Relaxed structures from a DFT study of the aqueous cleavage of the Sn-O bond of Sn(CH3)(OH)2-OSn(OH)2CH3 (a cluster model of a tin-oxo resist) by OH⁻; 3 further explicit waters, hydrolysis

They can include metastable forms and fragments. Learned potentials proposed many of the starting structures.

The reactants' complex (2 C, 17 H, 9 O and 2 Sn atoms, charge -1, singlet), relaxed in B3LYP-D4 in a continuum of water:
30
pbc="F F F"
C -0.104 3.869 1.004
Sn 0.043 2.26 -0.388
O -1.636 1.491 -1.269
O 0.516 3.375 -2.077
O -0.464 0.752 1.159
Sn -0.402 -1.44 0.946
C -1.599 -1.796 2.677
O 0.159 -3.397 0.439
O -1.211 -1.215 -0.901
O 1.592 -1.027 1.033
O 1.689 1.122 -0.697
O 0.969 -0.805 -2.562
O 2.041 -3.228 -1.54
H -0.059 4.82 0.457
H -1.058 3.779 1.543
H 0.733 3.795 1.713
H -1.719 1.821 -2.178
H 0.787 2.807 -2.814
H -2.224 -0.915 2.875
H -2.222 -2.681 2.491
H -0.924 -1.983 3.525
H -0.611 -3.932 0.193
H -1.492 -0.278 -1.041
H -1.264 1.021 1.636
H 1.759 0.398 -0.028
H 2.103 -1.773 0.681
H 0.14 -1.034 -2.075
H 1.327 -0.069 -2.009
H 1.775 -2.379 -1.956
H 1.355 -3.357 -0.836

The products' complex (2 C, 17 H, 9 O and 2 Sn atoms, charge -1, singlet), relaxed in B3LYP-D4 in a continuum of water:
30
pbc="F F F"
C 1.3 2.147 -3.441
Sn 0.732 1.046 -1.696
O 2.163 1.699 -0.291
O 1.539 -0.827 -1.432
O -0.612 1.875 -0.384
Sn -1.325 -1.725 0.954
C -2.187 -3.047 2.371
O -1.847 0.182 1.312
O -1.824 -2.054 -0.952
O 0.688 -1.762 0.972
O -0.931 -0.01 -2.457
O -0.373 1.228 3.411
O 1.949 0.429 2.091
H 0.489 2.847 -3.688
H 2.229 2.698 -3.242
H 1.445 1.439 -4.268
H 3.06 1.55 -0.626
H 1.115 -1.45 -2.043
H -1.7 -2.872 3.34
H -2.018 -4.078 2.034
H -3.262 -2.83 2.434
H -1.421 0.796 0.65
H -1.503 -1.296 -1.522
H -0.144 2.464 0.229
H -1.67 0.593 -2.63
H 1.033 -1.462 0.086
H -0.992 0.86 2.737
H 0.507 1.03 3.014
H 1.509 -0.405 1.799
H 2.051 0.935 1.239
